Relaxed structures: P63/mmc Re(10-10) on I4/mmm La2O2Te(103)

6 cells of Re(10-10) on 2 of La2O2Te(103), with [1-210] along [010]; the film is strained by +4.3% and −3.5% in the plane and +0.2% along its normal. The learned potential PET-MAD placed the film on the substrate, for up to three pairs of terminations. DFT then relaxed up to 6 Å on each side of the interface, with the rest of the substrate held and the rest of the film rigid, and the same atoms of each slab alone.

The interface (La28O28Re60Te14), relaxed in r2SCAN+rVV10:
130
Lattice="-8.226 0 0 -2.0565 -8.9872 0 0 0 44.8" pbc="T T F"
O -8.225 -4.941 6.735
O -4.112 -4.941 6.735
La -8.229 -7.216 7.406
La -4.116 -7.216 7.406
La -6.175 -4.082 7.435
La -2.062 -4.082 7.435
Te -8.233 -1.058 7.402
Te -4.12 -1.058 7.402
O -6.17 -6.317 8.15
O -2.057 -6.317 8.15
O -8.225 -7.657 9.664
O -4.112 -7.657 9.664
Te -8.226 -3.889 10.345
Te -4.113 -3.889 10.345
La -6.172 -0.989 10.27
La -2.059 -0.989 10.27
La -6.171 -6.815 10.501
La -2.058 -6.815 10.501
O -8.226 -0.086 11.127
O -4.113 -0.086 11.127
O -6.17 -1.481 12.606
O -2.057 -1.481 12.606
La -6.169 -3.762 13.281
La -2.057 -3.762 13.281
Te -8.226 -6.681 13.354
Te -4.113 -6.681 13.354
La -8.226 -0.612 13.427
La -4.113 -0.612 13.427
O -8.226 -2.893 14.101
O -4.113 -2.893 14.101
O -6.17 -4.305 15.597
O -2.057 -4.305 15.597
La -6.17 -6.586 16.271
La -2.057 -6.586 16.271
Te -6.17 -0.517 16.344
Te -2.057 -0.517 16.344
La -8.226 -3.435 16.417
La -4.113 -3.435 16.417
O -8.226 -5.716 17.092
O -4.113 -5.716 17.092
O -6.169 -7.128 18.587
O -2.057 -7.128 18.587
Te -6.17 -3.34 19.335
Te -2.057 -3.34 19.335
La -8.226 -0.422 19.262
La -4.113 -0.422 19.262
La -8.226 -6.259 19.408
La -4.113 -6.259 19.408
O -8.226 -8.54 20.083
O -4.113 -8.54 20.083
O -8.223 -0.958 21.585
O -4.114 -0.965 21.572
Te -6.176 -6.167 22.338
La -8.229 -3.256 22.285
La -4.111 -3.258 22.28
Te -2.064 -6.201 22.424
La -6.164 -0.097 22.389
La -2.058 -0.096 22.387
O -6.172 -2.365 23.067
O -2.055 -2.356 23.061
O -8.257 -3.808 24.583
O -4.093 -3.818 24.57
Te -6.153 -8.963 25.226
La -8.245 -6.071 25.295
La -4.128 -6.1 25.312
La -6.153 -2.858 25.412
La -2.076 -2.82 25.425
Te -8.144 -0.022 25.476
O -6.181 -5.226 25.945
O -2.094 -5.11 26.322
Re -6.225 -5.042 27.95
Re -6.628 -0.37 28
Re -3.857 -0.357 27.952
Re -1.112 -0.317 27.964
Re -9.023 -4.786 28.052
Re -3.429 -4.77 28.052
Re -7.657 -2.739 28.729
Re -4.905 -2.711 28.718
Re -7.545 -7.092 28.77
Re -4.743 -7.126 28.768
Re -2.014 -7.103 28.822
Re -2.198 -2.492 28.819
Re -7.968 -0.352 30.237
Re -4.867 -4.84 30.344
Re -2.114 -4.821 30.314
Re -5.212 -0.392 30.278
Re -7.588 -4.856 30.368
Re -2.492 -0.325 30.384
Re -8.811 -7.148 31.135
Re -6.087 -7.137 31.112
Re -3.33 -7.088 31.127
Re -6.372 -2.608 31.12
Re -3.637 -2.623 31.125
Re -0.865 -2.613 31.16
Re -8.974 -4.858 32.713
Re -6.231 -4.855 32.715
Re -3.493 -4.848 32.719
Re -6.583 -0.363 32.695
Re -3.844 -0.353 32.717
Re -1.091 -0.354 32.696
Re -7.427 -7.106 33.523
Re -4.685 -7.106 33.523
Re -1.943 -7.106 33.523
Re -7.769 -2.612 33.523
Re -5.027 -2.612 33.523
Re -2.285 -2.612 33.523
Re -7.598 -4.861 35.1
Re -4.856 -4.861 35.1
Re -2.114 -4.861 35.1
Re -7.941 -0.367 35.1
Re -5.199 -0.367 35.1
Re -2.457 -0.367 35.1
Re -8.797 -7.108 35.931
Re -6.055 -7.108 35.931
Re -3.313 -7.108 35.931
Re -6.398 -2.614 35.931
Re -3.656 -2.614 35.931
Re -0.914 -2.614 35.931
Re -8.97 -4.862 37.498
Re -6.228 -4.862 37.498
Re -3.486 -4.862 37.498
Re -6.571 -0.369 37.498
Re -3.829 -0.369 37.498
Re -1.087 -0.369 37.498
Re -7.427 -7.109 38.147
Re -4.685 -7.109 38.147
Re -1.943 -7.109 38.147
Re -7.77 -2.616 38.147
Re -5.028 -2.616 38.147
Re -2.286 -2.616 38.147

The strained slab of P63/mmc Re(10-10) alone (Re60), relaxed in r2SCAN+rVV10:
60
Lattice="-8.226 0 0 -2.0565 -8.9872 0 0 0 24" pbc="T T F"
Re -8.948 -4.865 6.949
Re -6.206 -4.865 6.949
Re -3.464 -4.865 6.949
Re -6.549 -0.371 6.949
Re -3.807 -0.371 6.949
Re -1.065 -0.371 6.949
Re -7.408 -7.111 7.637
Re -4.666 -7.111 7.637
Re -1.924 -7.111 7.637
Re -7.751 -2.618 7.637
Re -5.009 -2.617 7.637
Re -2.267 -2.617 7.637
Re -7.578 -4.865 9.201
Re -4.836 -4.866 9.201
Re -2.094 -4.866 9.201
Re -7.92 -0.372 9.201
Re -5.178 -0.372 9.201
Re -2.437 -0.372 9.201
Re -8.778 -7.111 10.004
Re -6.036 -7.111 10.004
Re -3.294 -7.111 10.004
Re -6.379 -2.618 10.004
Re -3.637 -2.618 10.004
Re -0.895 -2.618 10.004
Re -8.949 -4.865 11.598
Re -6.207 -4.865 11.598
Re -3.465 -4.865 11.598
Re -6.55 -0.371 11.598
Re -3.808 -0.371 11.598
Re -1.066 -0.371 11.598
Re -7.407 -7.111 12.404
Re -4.665 -7.111 12.404
Re -1.923 -7.111 12.404
Re -7.75 -2.617 12.404
Re -5.008 -2.617 12.404
Re -2.266 -2.617 12.404
Re -7.578 -4.866 13.982
Re -4.836 -4.866 13.982
Re -2.094 -4.866 13.982
Re -7.921 -0.373 13.982
Re -5.179 -0.373 13.982
Re -2.437 -0.373 13.982
Re -8.777 -7.113 14.812
Re -6.035 -7.113 14.812
Re -3.293 -7.113 14.812
Re -6.378 -2.62 14.812
Re -3.636 -2.62 14.812
Re -0.894 -2.62 14.812
Re -8.95 -4.868 16.38
Re -6.208 -4.868 16.38
Re -3.466 -4.868 16.38
Re -6.551 -0.374 16.38
Re -3.809 -0.374 16.38
Re -1.067 -0.374 16.38
Re -7.408 -7.115 17.028
Re -4.666 -7.115 17.028
Re -1.924 -7.115 17.028
Re -7.751 -2.621 17.028
Re -5.008 -2.621 17.028
Re -2.267 -2.621 17.028
